Relaxed structures from a DFT study of a Ge vacancy near the interface of SiO2 on Si0.75Ge0.25(001) strained to Si

They can include metastable forms and reference structures, such as a clean host or a free molecule. Learned potentials proposed many of the starting structures, and made any amorphous part.

A periodic cell (Ge19H6O69Si113, charge -2), relaxed in HSE06:
207
Lattice="10.8886 0 0 0 10.8886 0 0.5327 0.1803 30.2467" pbc="T T T"
O 2.79 8.22 0.193
O 8.29 2.74 0.293
Si 1.638 7.121 0.645
Si 4.392 4.144 0.681
Si 3.91 9.341 0.682
Si 1.262 1.313 0.762
Si 7.221 1.591 0.814
Si 7.426 7.426 0.829
Si 9.131 9.146 0.805
Si 9.404 3.809 0.889
Si 2.796 5.445 1.896
Si 2.792 0.059 2.019
Si 8.287 5.56 2.02
Si 0.073 8.224 2.015
Si 5.546 8.245 2.014
Si 5.653 2.794 2.102
Si 10.894 2.63 2.226
Si 8.263 10.886 2.151
Si 4.16 6.813 3.326
Si 4.177 1.434 3.371
Si 1.466 4.103 3.363
Si 6.96 4.189 3.447
Si 9.66 6.843 3.427
Si 1.437 9.578 3.394
Si 6.819 9.601 3.472
Si 9.568 1.321 3.585
Si 2.812 8.2 4.726
Si 2.842 2.794 4.753
Si 8.268 2.808 4.842
Ge 0.098 5.447 4.812
Ge 5.497 5.485 4.802
Si 8.258 8.226 4.765
Ge 5.476 0.082 4.858
Ge 0.087 10.848 4.888
Ge 1.481 1.432 6.192
Si 4.141 4.117 6.208
Si 9.61 4.115 6.249
Ge 1.447 6.879 6.22
Ge 6.906 6.882 6.209
Si 4.123 9.53 6.182
Si 9.565 9.52 6.248
Ge 6.882 1.496 6.264
Si 8.254 0.051 7.59
Si 10.972 2.766 7.598
Si 2.816 5.482 7.581
Si 8.252 5.482 7.614
Si 5.5 8.234 7.587
Si 2.809 10.902 7.56
Si 5.511 2.866 7.657
Si 10.883 8.182 7.651
Si 4.138 1.425 8.892
Si 1.452 4.116 8.937
Si 4.171 6.828 8.944
Si 1.436 9.548 8.913
Si 6.901 9.577 8.933
Si 9.591 1.43 8.964
Si 6.871 4.24 9.06
Si 9.467 6.873 9.064
Si 2.851 2.777 10.283
Si 8.254 2.819 10.342
Ge 10.927 5.451 10.317
Si 2.836 8.227 10.268
Ge 5.481 10.937 10.268
Ge 10.96 10.888 10.311
Ge 5.611 5.742 10.547
Si 7.984 8.165 10.482
Si 4.241 4.094 11.648
Si 4.385 9.344 11.649
Si 9.566 9.46 11.615
Ge 1.563 1.346 11.682
Ge 6.887 1.404 11.716
Ge 1.526 6.794 11.684
Si 9.541 4.179 11.776
Si 6.157 7.651 12.374
Si 11.026 2.74 13.031
Si 10.922 8.101 12.993
Si 8.249 10.798 12.981
Si 5.54 2.798 13.144
Si 2.951 5.409 13.055
Si 8.096 5.664 13.07
Si 2.978 10.786 13.061
Si 4.513 6.873 14.103
Si 9.652 1.256 14.224
Si 6.905 9.279 14.178
Si 1.488 9.387 14.264
Si 1.596 4.023 14.376
Si 4.23 1.353 14.502
Si 7.03 4.126 14.47
Si 9.642 6.753 14.464
Si 2.962 8.062 15.51
Si 10.955 10.705 15.541
Si 8.418 2.626 15.647
Si 8.296 8.195 15.746
Ge 5.676 10.772 15.714
Ge 11.125 5.386 15.752
Ge 5.786 5.713 15.781
Si 3.068 2.91 15.902
O 1.085 0.824 16.334
Si 10.113 3.601 16.927
Si 7.334 1.11 17.041
Si 4.227 4.58 17.019
Si 1.878 6.549 17.002
Si 4.031 9.539 16.952
Si 9.431 9.725 17.02
Si 0.839 1.998 17.412
O 2.355 2.585 17.408
Ge 6.965 7.145 17.449
O 3.035 5.557 17.608
H 3.083 10.473 17.62
O 8.422 10.898 17.604
O 6.788 1.978 18.333
O 5.05 3.987 18.305
H 9.693 3.964 18.294
O 1.145 7.242 18.301
O 10.004 8.947 18.359
Si 5.361 8.535 18.544
O 0.35 1.274 18.783
Si 6.35 3.374 19.018
O 7.586 4.435 19.12
Si 10.678 7.657 19.064
O 9.643 6.397 19.153
Si 8.055 5.997 19.32
O 5.928 9.835 19.415
O 4.746 7.539 19.722
Si 10.942 1.251 20.351
O 5.879 3.061 20.529
O 11.103 8.131 20.566
O 9.354 1.189 20.734
O 7.807 6.287 20.933
Si 5.648 10.394 20.902
O 0.712 10.775 20.945
O 4.654 0.773 20.994
O 0.683 2.593 20.965
O 3.286 2.976 21.201
Si 4.59 7.667 21.322
Si 4.744 2.336 21.398
Si 10.944 9.414 21.525
O 7.05 10.881 21.526
O 1.619 4.955 21.676
O 3.078 7.254 21.726
Si 8.606 0.218 21.799
Si 1.829 3.336 21.805
O 4.952 9.193 21.752
O 9.359 9.676 21.766
O 5.571 6.684 22.143
Si 7.062 6.114 22.357
Si 2.361 6.081 22.565
O 5.231 2.539 22.935
O 6.999 4.566 22.854
O 0.755 9.14 22.951
O 8.748 0.86 23.273
O 1.633 2.8 23.316
O 3.499 5.266 23.376
O 7.747 6.96 23.57
O 1.367 6.714 23.666
Si 6.215 3.497 23.786
H 2.061 3.245 24.05
Si 0.667 8.082 24.156
O 10.035 7.75 24.515
O 7.232 2.549 24.605
Si 8.106 1.195 24.703
O 5.346 4.314 24.886
Si 3.951 5.114 24.905
Si 8.583 7.233 24.926
O 7.184 10.828 25.19
O 1.371 8.692 25.459
O 2.761 4.241 25.586
O 4.11 6.566 25.576
O 9.339 1.473 25.712
O 8.712 5.844 25.764
O 7.939 8.388 25.878
O 5.431 8.851 25.997
H 2.833 10.628 26.149
Si 6.877 9.578 26.182
O 0.759 2.725 26.408
Si 4.541 7.669 26.678
Si 2.124 9.453 26.667
Si 10.15 2.257 26.86
Si 2.032 3.6 26.879
O 9.341 3.628 27.202
Si 8.961 5.21 27.234
O 3.212 8.385 27.266
O 3.113 2.652 27.606
O 5.293 4.173 27.681
O 6.909 10.207 27.683
O 5.386 6.853 27.802
O 1.049 9.948 27.773
O 1.608 4.8 27.859
O 10.178 6.04 27.934
O 5.352 1.468 28.019
O 10.328 1.191 28.07
O 7.595 5.388 28.071
Si 4.562 2.85 28.292
Si 6.016 5.467 28.368
Si 6.14 0.254 28.768
Si 0.558 5.552 28.831
Si 11.016 10.795 28.807
O 9.918 9.802 29.469
O 1.361 6.751 29.552
H 7.669 7.379 29.638
O 5.092 10.215 29.58
O 7.202 0.966 29.741
O 4.404 3.167 29.866
O 10.866 4.492 29.885
O 5.762 5.384 29.966
O 1 0.421 30.051
H 2.359 2.484 30.089

A periodic cell (Ge19H6O69Si113, charge -2), relaxed in HSE06:
207
Lattice="10.8886 0 0 0 10.8886 0 0.5327 0.1803 30.2467" pbc="T T T"
O 2.792 8.164 0.199
O 8.298 2.678 0.3
Si 4.397 4.106 0.688
Si 1.641 7.067 0.661
Si 3.909 9.286 0.694
Si 1.263 1.246 0.781
Si 7.223 1.537 0.824
Si 7.427 7.344 0.847
Si 9.123 9.081 0.805
Si 9.415 3.742 0.898
Si 2.8 5.391 1.907
Si 8.296 5.479 2.044
Si 0.067 8.162 2.022
Si 5.543 8.173 2.016
Si 2.783 10.874 2.045
Si 5.652 2.739 2.105
Si 10.896 2.56 2.242
Si 8.255 10.816 2.154
Si 4.154 6.754 3.346
Si 4.182 1.371 3.374
Si 1.475 4.037 3.362
Si 9.668 6.773 3.439
Si 1.422 9.504 3.421
Si 6.972 4.095 3.476
Si 6.82 9.518 3.472
Si 9.571 1.233 3.592
Si 2.844 2.728 4.754
Ge 0.109 5.368 4.815
Ge 5.513 5.426 4.799
Si 2.789 8.126 4.758
Si 8.26 8.15 4.774
Ge 5.467 10.879 4.847
Si 8.264 2.682 4.877
Ge 10.955 10.762 4.924
Ge 1.481 1.362 6.188
Si 9.628 4.019 6.231
Si 4.159 4.055 6.187
Ge 6.913 6.814 6.223
Si 4.107 9.468 6.191
Ge 6.895 1.311 6.297
Ge 1.421 6.802 6.26
Si 9.546 9.42 6.294
Si 5.514 2.741 7.583
Si 10.976 2.675 7.604
Si 2.844 5.421 7.578
Si 8.291 5.393 7.581
Si 5.502 8.191 7.586
Si 2.787 10.836 7.576
Si 10.825 8.07 7.719
Si 8.205 10.732 7.718
Si 4.142 1.374 8.873
Si 1.496 4.038 8.901
Si 6.899 4.083 8.927
Si 4.198 6.789 8.935
Si 1.406 9.469 8.925
Si 9.587 1.311 8.957
Si 6.878 9.3 9.148
Si 9.383 6.754 9.159
Ge 5.509 10.922 10.243
Si 2.903 2.766 10.276
Si 8.294 2.759 10.296
Ge 10.998 5.39 10.257
Ge 5.81 5.686 10.345
Si 2.854 8.202 10.273
Ge 10.882 10.753 10.349
Si 7.668 7.59 10.936
Ge 1.514 1.349 11.636
Si 4.33 4.174 11.592
Si 9.397 9.286 11.643
Ge 6.897 1.411 11.693
Si 9.667 4.081 11.708
Ge 1.505 6.803 11.661
Si 4.181 9.588 11.671
Si 5.846 8.286 12.663
Si 8.357 5.711 12.791
Si 11.081 2.745 13.011
Si 2.998 5.477 12.992
Si 10.946 8.151 12.994
Si 8.272 10.842 12.979
Si 5.575 2.863 13.097
Si 2.886 10.945 13.101
Si 4.472 6.973 14.129
Si 9.668 1.321 14.21
Si 1.623 4.102 14.33
Si 7.081 4.298 14.28
Si 1.471 9.468 14.266
Si 9.664 6.81 14.427
Si 6.878 9.553 14.352
Si 4.218 1.484 14.5
Si 2.951 8.176 15.528
Si 10.944 10.772 15.546
Si 8.404 2.759 15.553
Ge 11.139 5.45 15.722
Ge 5.832 5.79 15.706
Si 8.281 8.247 15.726
Ge 5.606 10.96 15.831
Si 3.053 3.02 15.893
O 1.095 0.869 16.346
Si 10.108 3.664 16.875
Si 7.335 1.253 17.018
Si 4.26 4.672 16.967
Si 1.887 6.627 16.975
Si 4.005 9.623 17.012
Si 9.415 9.8 16.996
Si 0.827 2.061 17.399
O 2.331 2.68 17.39
Ge 6.968 7.201 17.44
O 8.414 0.116 17.531
O 3.087 5.673 17.564
H 3.03 10.49 17.729
H 9.667 4.05 18.229
O 5.097 4.092 18.249
O 6.852 2.092 18.345
O 1.136 7.318 18.263
O 9.981 9.026 18.344
Si 5.369 8.581 18.552
O 0.335 1.353 18.779
Si 6.365 3.475 19.015
Si 10.679 7.74 19.04
O 7.606 4.519 19.148
O 9.648 6.478 19.149
Si 8.065 6.08 19.333
O 5.962 9.87 19.421
O 4.774 7.578 19.733
Si 10.927 1.316 20.348
O 5.84 3.152 20.503
O 11.13 8.209 20.533
O 9.343 1.242 20.739
O 7.82 6.36 20.948
Si 5.656 10.443 20.897
O 0.708 10.845 20.945
O 4.666 0.827 20.951
O 0.658 2.663 20.96
O 3.265 3.005 21.196
Si 4.607 7.714 21.333
Si 4.734 2.387 21.374
Si 10.948 9.472 21.512
O 7.046 10.934 21.538
O 1.624 5.006 21.666
O 3.097 7.291 21.731
O 4.949 9.248 21.748
O 9.357 9.714 21.735
Si 8.606 0.256 21.8
Si 1.814 3.386 21.802
O 5.589 6.741 22.166
Si 7.076 6.155 22.37
Si 2.371 6.119 22.566
O 7.001 4.6 22.85
O 5.235 2.572 22.907
O 0.745 9.182 22.939
O 8.758 0.862 23.287
O 1.609 2.85 23.309
O 3.495 5.286 23.379
O 7.775 6.977 23.588
O 1.374 6.758 23.658
Si 6.219 3.517 23.773
H 2.045 3.276 24.049
Si 0.678 8.127 24.151
O 10.056 7.786 24.539
O 7.228 2.553 24.585
Si 8.092 1.193 24.709
O 5.345 4.32 24.878
Si 3.942 5.108 24.907
Si 8.61 7.247 24.946
O 7.165 10.826 25.191
O 1.41 8.744 25.433
O 2.756 4.216 25.577
O 4.09 6.551 25.593
O 9.315 1.461 25.73
O 8.748 5.853 25.775
O 7.949 8.394 25.893
O 5.432 8.824 25.997
Si 6.869 9.571 26.185
H 2.858 10.652 26.216
O 0.753 2.69 26.404
Si 4.536 7.653 26.69
Si 2.137 9.463 26.683
Si 10.145 2.235 26.873
Si 2.024 3.572 26.871
O 9.349 3.616 27.207
Si 8.964 5.196 27.242
O 3.212 8.379 27.276
O 3.105 2.629 27.602
O 5.282 4.146 27.681
O 6.893 10.188 27.686
O 1.591 4.772 27.845
O 5.374 6.829 27.813
O 1.033 9.922 27.775
O 5.336 1.438 28.031
O 10.166 6.016 27.975
O 10.321 1.164 28.08
O 7.581 5.363 28.05
Si 4.551 2.824 28.296
Si 6.007 5.438 28.369
Si 6.124 0.223 28.78
Si 0.555 5.507 28.847
Si 10.999 10.76 28.816
O 9.906 9.756 29.471
O 1.368 6.696 29.567
O 5.083 10.179 29.595
O 7.194 0.928 29.746
H 7.68 7.285 29.657
O 4.393 3.141 29.868
O 10.878 4.43 29.894
O 5.767 5.344 29.968
O 0.984 0.373 30.063
H 2.381 2.407 30.111

A periodic cell (Ge19H6O69Si113, charge -3, net moment 1 μB), relaxed in HSE06:
207
Lattice="10.8886 0 0 0 10.8886 0 0.5327 0.1803 30.2467" pbc="T T T"
O 2.825 8.198 0.176
O 8.326 2.715 0.28
Si 1.673 7.102 0.644
Si 4.423 4.132 0.675
Si 3.944 9.317 0.678
Si 1.299 1.288 0.751
Si 7.253 1.571 0.808
Si 7.473 7.393 0.805
Si 9.165 9.118 0.791
Si 9.437 3.783 0.885
Si 2.832 5.423 1.887
Si 2.825 0.034 2.014
Si 8.327 5.533 2.013
Si 0.107 8.202 2.007
Si 5.593 8.208 1.983
Si 5.686 2.775 2.091
Si 8.295 10.855 2.134
Si 0.048 2.604 2.211
Si 1.511 4.071 3.35
Si 4.216 6.784 3.302
Si 4.216 1.407 3.363
Si 7.004 4.159 3.436
Si 9.707 6.811 3.421
Si 1.475 9.55 3.389
Si 6.858 9.557 3.452
Si 9.612 1.284 3.561
Si 2.883 2.767 4.749
Si 2.875 8.173 4.696
Ge 5.516 0.038 4.834
Si 8.313 2.765 4.818
Ge 0.158 5.415 4.802
Ge 5.542 5.455 4.792
Si 8.299 8.189 4.753
Ge 0.123 10.819 4.882
Ge 1.522 1.4 6.187
Ge 6.934 1.433 6.232
Si 4.192 4.084 6.203
Si 9.664 4.068 6.216
Ge 1.549 6.839 6.189
Ge 6.95 6.847 6.204
Si 4.161 9.502 6.176
Si 9.609 9.478 6.239
Si 11.015 2.73 7.595
Si 5.566 2.799 7.611
Si 8.309 5.423 7.574
Si 2.905 5.469 7.601
Si 10.98 8.137 7.587
Si 5.534 8.203 7.578
Si 2.846 10.875 7.568
Si 8.278 10.876 7.592
Si 4.189 1.395 8.894
Si 9.632 1.368 8.946
Si 1.521 4.081 8.92
Si 1.47 9.51 8.915
Si 6.963 9.479 8.948
Si 6.897 4.177 8.992
Si 4.292 6.781 8.995
Si 9.569 6.846 8.953
Si 2.925 2.785 10.299
Si 8.28 2.775 10.288
Ge 10.969 5.418 10.265
Si 2.877 8.184 10.266
Ge 10.948 10.814 10.332
Ge 5.534 10.887 10.26
Si 7.999 7.907 10.391
Ge 5.939 5.815 10.568
Ge 1.543 1.372 11.638
Si 4.341 4.178 11.583
Si 9.473 9.351 11.55
Ge 6.89 1.411 11.7
Si 9.571 4.14 11.718
Ge 1.514 6.788 11.667
Si 4.247 9.48 11.689
Si 5.772 8.025 12.801
Si 8.122 5.613 12.944
Si 8.225 10.772 12.945
Si 11.018 2.74 12.998
Si 2.961 5.417 13.014
Si 10.887 8.097 12.964
Si 5.52 2.819 13.113
Si 2.883 10.873 13.091
Si 9.611 1.27 14.186
Si 1.565 4.063 14.343
Si 4.326 6.918 14.266
Si 1.409 9.415 14.259
Si 6.836 9.457 14.337
Si 7.011 4.159 14.414
Si 9.582 6.753 14.412
Si 4.189 1.419 14.506
Si 10.889 10.736 15.533
Si 8.362 2.636 15.619
Si 2.82 8.135 15.625
Ge 11.084 5.419 15.734
Si 8.254 8.202 15.739
Ge 5.76 5.721 15.773
Ge 5.587 10.896 15.835
Si 3.015 2.967 15.886
O 1.042 0.824 16.34
Si 10.064 3.617 16.884
Si 4.199 4.6 17.02
Si 3.957 9.598 17.033
Si 9.388 9.736 17.016
Si 7.305 1.152 17.082
Si 1.816 6.557 17.05
Si 0.791 2.02 17.39
O 2.301 2.618 17.392
Ge 6.92 7.166 17.445
O 3.021 5.594 17.621
O 8.371 10.899 17.616
H 3.039 10.502 17.782
O 5.011 3.976 18.307
H 9.631 3.98 18.25
O 6.817 2.014 18.402
O 1.099 7.198 18.384
O 9.987 8.961 18.355
Si 5.334 8.555 18.56
O 11.2 1.313 18.779
Si 6.316 3.405 19.042
Si 10.628 7.671 19.089
O 7.537 4.476 19.154
O 9.585 6.423 19.183
Si 7.996 6.039 19.331
O 5.92 9.845 19.444
O 4.754 7.548 19.755
Si 10.903 1.279 20.341
O 5.828 3.104 20.553
O 11.046 8.158 20.591
O 9.317 1.213 20.73
O 7.753 6.331 20.949
Si 5.626 10.413 20.919
O 0.675 10.805 20.942
O 4.63 0.792 21.004
O 0.638 2.618 20.973
O 3.244 2.975 21.238
Si 4.578 7.689 21.348
Si 4.711 2.353 21.417
Si 10.913 9.448 21.536
O 7.019 10.91 21.557
O 1.594 4.978 21.663
O 3.059 7.277 21.733
Si 8.578 0.254 21.81
Si 1.783 3.358 21.813
O 4.928 9.217 21.777
O 9.332 9.714 21.8
O 5.542 6.713 22.201
Si 7.036 6.134 22.377
Si 2.337 6.098 22.556
O 6.982 4.58 22.862
O 5.211 2.547 22.953
O 0.748 9.177 22.952
O 8.732 0.915 23.274
O 1.562 2.848 23.329
O 3.469 5.276 23.37
O 7.745 6.965 23.586
O 1.338 6.73 23.652
Si 6.199 3.509 23.794
H 2.008 3.283 24.059
Si 0.664 8.108 24.148
O 10.032 7.791 24.516
O 7.208 2.564 24.628
Si 8.093 1.214 24.713
O 5.329 4.338 24.883
Si 3.93 5.127 24.895
Si 8.593 7.244 24.932
O 7.185 10.829 25.181
O 1.393 8.698 25.445
O 2.748 4.24 25.572
O 4.087 6.577 25.568
O 9.329 1.481 25.719
O 8.751 5.852 25.758
O 7.942 8.389 25.888
O 5.435 8.849 25.985
H 2.858 10.63 26.133
Si 6.879 9.58 26.178
O 0.768 2.709 26.408
Si 4.544 7.67 26.671
Si 2.141 9.461 26.656
Si 10.157 2.254 26.866
Si 2.04 3.59 26.874
O 9.36 3.633 27.199
Si 8.984 5.215 27.231
O 3.223 8.394 27.264
O 3.135 2.649 27.585
O 5.313 4.165 27.662
O 1.058 9.961 27.745
O 6.919 10.205 27.674
O 1.621 4.793 27.847
O 5.393 6.844 27.781
O 10.198 6.04 27.937
O 5.367 1.46 28.004
O 7.607 5.392 28.044
O 10.331 1.185 28.07
Si 4.582 2.845 28.28
Si 6.03 5.46 28.354
Si 6.154 0.25 28.766
Si 0.579 5.543 28.832
Si 11.029 10.788 28.801
O 9.943 9.78 29.449
O 1.391 6.737 29.545
H 7.732 7.344 29.611
O 5.109 10.207 29.57
O 7.224 0.962 29.724
O 4.429 3.162 29.85
O 10.89 4.47 29.869
O 5.786 5.374 29.948
O 1.023 0.405 30.035
H 2.399 2.445 30.064

A periodic cell (Ge19H6O69Si113, charge -4), relaxed in HSE06:
207
Lattice="10.8886 0 0 0 10.8886 0 0.5327 0.1803 30.2467" pbc="T T T"
O 2.826 8.201 0.177
O 8.331 2.715 0.283
Si 4.428 4.133 0.688
Si 1.676 7.105 0.657
Si 3.945 9.318 0.691
Si 1.307 1.294 0.767
Si 7.257 1.573 0.819
Si 7.48 7.396 0.817
Si 9.171 9.123 0.801
Si 9.44 3.782 0.899
Si 2.835 5.424 1.898
Si 2.828 0.033 2.029
Si 8.331 5.532 2.025
Si 0.109 8.203 2.02
Si 5.596 8.206 1.991
Si 5.691 2.777 2.103
Si 8.296 10.855 2.144
Si 0.048 2.602 2.226
Si 4.22 6.786 3.313
Si 4.221 1.41 3.377
Si 1.515 4.071 3.363
Si 9.711 6.808 3.435
Si 1.478 9.547 3.404
Si 7.011 4.156 3.452
Si 6.86 9.554 3.462
Si 9.612 1.28 3.577
Si 2.879 8.171 4.71
Ge 5.52 0.039 4.848
Si 2.89 2.771 4.766
Si 8.315 2.76 4.838
Ge 0.164 5.415 4.819
Ge 5.548 5.458 4.805
Si 8.298 8.184 4.766
Ge 0.121 10.814 4.901
Ge 1.525 1.401 6.197
Si 4.201 4.09 6.222
Si 9.666 4.068 6.232
Ge 1.555 6.84 6.21
Ge 6.953 6.846 6.228
Si 4.163 9.502 6.191
Ge 6.936 1.429 6.257
Si 9.604 9.469 6.257
Si 11.02 2.727 7.608
Si 5.579 2.809 7.632
Si 8.312 5.418 7.597
Si 2.921 5.48 7.626
Si 10.97 8.125 7.609
Si 5.53 8.204 7.6
Si 2.846 10.877 7.581
Si 8.27 10.856 7.621
Si 4.193 1.405 8.902
Si 1.53 4.085 8.927
Si 1.463 9.507 8.922
Si 9.633 1.357 8.954
Si 6.905 4.183 9.027
Si 4.307 6.79 9.037
Si 9.558 6.843 8.99
Si 6.951 9.461 8.994
Si 2.936 2.797 10.309
Si 8.301 2.769 10.296
Ge 10.972 5.403 10.276
Si 2.877 8.206 10.278
Ge 10.942 10.806 10.343
Ge 5.514 10.89 10.278
Si 7.96 7.866 10.464
Ge 5.995 5.856 10.636
Ge 1.544 1.379 11.641
Si 4.357 4.196 11.596
Si 9.461 9.343 11.569
Ge 6.894 1.412 11.699
Si 9.612 4.098 11.744
Ge 1.514 6.793 11.663
Si 4.197 9.53 11.729
Si 5.765 8.063 12.672
Si 8.142 5.601 12.823
Si 11.041 2.727 13.001
Si 2.972 5.44 13.019
Si 10.885 8.091 12.971
Si 8.217 10.773 12.96
Si 5.534 2.827 13.117
Si 2.855 10.905 13.102
Si 9.614 1.273 14.192
Si 4.351 6.985 14.214
Si 1.572 4.076 14.339
Si 1.402 9.422 14.261
Si 6.785 9.445 14.3
Si 7.056 4.183 14.365
Si 9.558 6.719 14.37
Si 4.19 1.432 14.508
Si 10.881 10.731 15.535
Si 8.357 2.649 15.614
Si 2.831 8.147 15.613
Ge 11.08 5.433 15.724
Ge 5.769 5.739 15.709
Si 8.234 8.195 15.69
Ge 5.584 10.897 15.83
Si 3.022 2.983 15.88
O 1.038 0.799 16.367
Si 10.072 3.62 16.872
Si 4.216 4.625 16.981
Si 1.825 6.565 17.028
Si 3.954 9.606 17.038
Si 9.366 9.723 16.986
Si 7.303 1.154 17.068
Si 0.796 2.025 17.38
O 2.306 2.62 17.384
Ge 6.919 7.162 17.421
O 3.042 5.613 17.603
O 8.361 10.89 17.605
H 3.046 10.492 17.82
H 9.651 3.975 18.246
O 5.04 4.005 18.269
O 9.969 8.946 18.33
O 6.822 2.014 18.402
O 1.106 7.198 18.373
Si 5.343 8.55 18.544
O 11.21 1.345 18.791
Si 6.324 3.414 19.019
Si 10.628 7.668 19.063
O 7.552 4.474 19.164
O 9.591 6.416 19.183
Si 7.997 6.043 19.314
O 5.933 9.835 19.445
O 4.763 7.548 19.755
Si 10.896 1.29 20.342
O 5.809 3.122 20.529
O 11.046 8.164 20.568
O 9.308 1.214 20.729
O 7.756 6.339 20.942
Si 5.626 10.413 20.909
O 0.666 10.811 20.94
O 4.633 0.796 20.991
O 0.619 2.619 21.01
O 3.233 2.969 21.239
Si 4.583 7.694 21.341
Si 4.709 2.357 21.397
Si 10.906 9.447 21.516
O 7.012 10.914 21.567
O 1.594 4.977 21.677
O 3.066 7.275 21.734
Si 8.574 0.25 21.804
Si 1.779 3.356 21.826
O 4.92 9.225 21.775
O 9.324 9.708 21.787
O 5.548 6.726 22.208
Si 7.042 6.142 22.367
Si 2.344 6.1 22.559
O 5.215 2.553 22.934
O 6.984 4.587 22.857
O 0.739 9.173 22.936
O 8.741 0.9 23.275
O 1.576 2.852 23.349
O 3.474 5.277 23.374
O 7.756 6.966 23.584
O 1.348 6.737 23.658
Si 6.202 3.51 23.779
H 2.027 3.293 24.071
Si 0.668 8.117 24.141
O 10.041 7.794 24.525
O 7.213 2.562 24.61
Si 8.099 1.214 24.707
O 5.334 4.329 24.879
Si 3.939 5.126 24.898
Si 8.598 7.246 24.932
O 7.19 10.833 25.188
O 1.404 8.723 25.428
O 2.756 4.248 25.582
O 4.103 6.577 25.567
O 9.334 1.492 25.713
O 8.757 5.857 25.762
O 7.946 8.393 25.887
O 5.44 8.853 25.991
H 2.873 10.638 26.145
Si 6.884 9.584 26.185
O 0.774 2.716 26.411
Si 4.549 7.671 26.674
Si 2.147 9.469 26.653
Si 10.161 2.258 26.866
Si 2.045 3.595 26.883
O 9.363 3.636 27.197
Si 8.989 5.219 27.236
O 3.222 8.392 27.256
O 3.14 2.651 27.59
O 5.316 4.168 27.664
O 1.059 9.964 27.738
O 6.922 10.208 27.68
O 5.394 6.846 27.786
O 1.624 4.797 27.855
O 10.203 6.041 27.942
O 5.371 1.461 28.007
O 7.608 5.395 28.042
O 10.333 1.185 28.063
Si 4.588 2.846 28.287
Si 6.033 5.462 28.362
Si 6.156 0.252 28.777
Si 0.582 5.544 28.846
Si 11.039 10.794 28.803
O 9.958 9.788 29.456
O 1.393 6.739 29.552
H 7.742 7.346 29.621
O 5.11 10.209 29.576
O 7.228 0.967 29.729
O 4.439 3.164 29.854
O 10.89 4.467 29.875
O 1.048 0.425 30.017
O 5.79 5.374 29.953
H 2.412 2.463 30.095
